Relaxed crystal structures

NaMnF4 (C2/m), relaxed in r2SCAN+rVV10:
{"group": "C2/m", "cell": {"a": 7.046, "b": 6.688, "c": 3.224, "beta": 93.66}, "sites": [["Na", "2a", 0, 0, 0], ["Mn", "2d", 0, 0.5, 0.5], ["F", "4h", 0, 0.2285, 0.5], ["F", "4i", 0.3209, 0, 0.0441]]}

KMnF4 (P-1), relaxed in r2SCAN+rVV10:
{"group": "P-1", "cell": {"a": 5.79, "b": 4.567, "c": 3.233, "alpha": 106.06, "beta": 102.35, "gamma": 89.94}, "sites": [["Mn", "1a", 0, 0, 0], ["K", "1h", 0.5, 0.5, 0.5], ["F", "2i", 0.0972, 0.2693, 0.713], ["F", "2i", 0.3002, -0.1192, 0.0913]]}

BaMn2F8 (P-1), relaxed in r2SCAN+rVV10:
{"group": "P-1", "cell": {"a": 5.844, "b": 4.727, "c": 6.226, "alpha": 107.18, "beta": 103.81, "gamma": 91.26}, "sites": [["Ba", "1e", 0.5, 0.5, 0], ["Mn", "2i", 0.0204, 0.0278, 0.2617], ["F", "2i", 0.1042, 0.276, 0.0995], ["F", "2i", 0.0956, 0.2645, 0.6236], ["F", "2i", 0.3066, -0.1062, 0.2935], ["F", "2i", 0.2845, -0.1244, 0.7979]]}

KMnF4 (P2/c), relaxed in r2SCAN+rVV10:
{"group": "P2/c", "cell": {"a": 5.704, "b": 5.931, "c": 5.491, "beta": 83.46}, "sites": [["Mn", "2e", 0, 0.1525, 0.25], ["K", "2f", 0.5, 0.6965, 0.25], ["F", "4g", 0.1874, 0.0681, 0.5731], ["F", "4g", 0.2151, 0.3642, 0.1424]]}

AgMnF4 (P-1), relaxed in r2SCAN+rVV10:
{"group": "P-1", "cell": {"a": 5.384, "b": 4.726, "c": 3.13, "alpha": 105.46, "beta": 104.62, "gamma": 87.24}, "sites": [["Mn", "1a", 0, 0, 0], ["Ag", "1h", 0.5, 0.5, 0.5], ["F", "2i", 0.1126, 0.2554, 0.7132], ["F", "2i", 0.3156, -0.1645, 0.0784]]}

CaMnF5 (C2/c), relaxed in r2SCAN+rVV10:
{"group": "C2/c", "cell": {"a": 8.976, "b": 6.335, "c": 7.843, "beta": 116.27}, "sites": [["Mn", "4a", 0, 0, 0], ["Ca", "4e", 0, 0.5455, 0.25], ["F", "4e", 0, 0.9075, 0.25], ["F", "8f", -0.0127, 0.2975, 0.0304], ["F", "8f", 0.2253, 0.0191, 0.1178]]}
